Relaxed crystal structures

GeSi2As3 (C2/m), relaxed in r2SCAN:
{"group": "C2/m", "cell": {"a": 16.803, "b": 3.71, "c": 9.893, "beta": 107.83}, "sites": [["Ge", "4i", 0.0676, 0, 0.0932], ["Si", "4i", 0.2649, 0, 0.7034], ["Si", "4i", 0.3658, 0, 0.5848], ["As", "4i", 0.0429, 0, 0.328], ["As", "4i", 0.3288, 0, 0.3329], ["As", "4i", 0.3469, 0, 0.9459]]}

Zr5C3N2 (R-3m), relaxed in PBEsol:
{"group": "R-3m", "cell": {"a": 3.27, "c": 40.098}, "sites": [["Zr", "3a", 0, 0, 0], ["Zr", "6c", 0, 0, 0.1995], ["Zr", "6c", 0, 0, 0.3997], ["C", "3b", 0, 0, 0.5], ["C", "6c", 0, 0, 0.299], ["N", "6c", 0, 0, 0.1002]]}
